Relaxed surfaces of Zn2SnGeAs4 (I-4)

Miller indices refer to the conventional cell with roughly a = 5.9 Å, c = 11.6 Å. A slab's termination, or an adsorbate's site, needn't be the most stable one. Unless it was free, the lattice is the bulk crystal's, which may come from another functional.

A (100) slab with CO added as an adsorbate (12 As, 1 C, 3 Ge, 1 O, 3 Sn and 6 Zn atoms), relaxed in RPBE with the first 14 atoms held:
26
Lattice="5.9097 0 0 0 11.7712 0 0 0 23.3055" pbc="T T F"
As 0.888 10.855 5.74
As 5.058 0.917 5.863
Ge 0.384 2.905 7.102
Sn 2.918 0.008 7.355
Zn 0.236 9.399 7.583
Zn 3.038 5.76 8.181
As 4.535 4.038 8.793
As 1.46 7.454 8.824
As 1.427 1.546 8.959
As 4.374 10.24 9.042
Zn 0 0.051 10.403
Zn 2.955 2.815 10.403
Sn 0 5.729 10.403
Ge 2.955 8.761 10.403
As 4.438 1.501 11.826
As 1.515 10.217 11.758
As 1.476 4.139 12.008
As 4.359 7.351 11.975
Zn 3.286 5.381 13.088
Zn 5.632 9.253 13.123
Ge 5.777 2.738 13.502
Sn 3.001 11.706 13.456
C 4.472 4.358 14.485
As 0.876 0.823 14.981
As 5.053 10.749 15.001
O 4.516 4.485 15.663

A (100) slab (12 As, 3 Ge, 3 Sn and 6 Zn atoms), relaxed in RPBE with the first 14 atoms held:
24
Lattice="5.9097 0 0 0 11.7712 0 0 0 23.3055" pbc="T T F"
As 0.888 10.855 5.74
As 5.058 0.917 5.863
Ge 0.384 2.905 7.102
Sn 2.918 0.008 7.355
Zn 0.236 9.399 7.583
Zn 3.038 5.76 8.181
As 4.535 4.038 8.793
As 1.46 7.454 8.824
As 1.427 1.546 8.959
As 4.374 10.24 9.042
Zn 0 0.051 10.403
Zn 2.955 2.815 10.403
Sn 0 5.729 10.403
Ge 2.955 8.761 10.403
As 4.483 1.546 11.849
As 1.535 10.241 11.765
As 1.37 4.033 12.013
As 4.447 7.452 11.984
Zn 2.864 5.76 12.611
Zn 5.668 9.407 13.222
Sn 2.991 0.011 13.452
Ge 5.525 2.901 13.709
As 0.851 0.914 14.945
As 5.017 10.857 15.069

A (100) slab with H2O added as an adsorbate (12 As, 3 Ge, 2 H, 1 O, 3 Sn and 6 Zn atoms), relaxed in RPBE with the first 14 atoms held:
27
Lattice="5.9097 0 0 0 11.7712 0 0 0 23.3055" pbc="T T F"
As 0.888 10.855 5.74
As 5.058 0.917 5.863
Ge 0.384 2.905 7.102
Sn 2.918 0.008 7.355
Zn 0.236 9.399 7.583
Zn 3.038 5.76 8.181
As 4.535 4.038 8.793
As 1.46 7.454 8.824
As 1.427 1.546 8.959
As 4.374 10.24 9.042
Zn 0 0.051 10.403
Zn 2.955 2.815 10.403
Sn 0 5.729 10.403
Ge 2.955 8.761 10.403
As 4.481 1.53 11.843
As 1.534 10.232 11.76
As 1.407 4.082 12.012
As 4.404 7.423 11.968
Zn 2.916 5.717 12.899
Zn 5.65 9.339 13.158
Sn 3.015 11.742 13.439
Ge 5.627 2.821 13.656
H 4.276 4.48 14.769
As 0.887 0.868 14.938
O 3.643 5.244 14.927
As 5.05 10.801 15.028
H 4.193 5.943 15.323
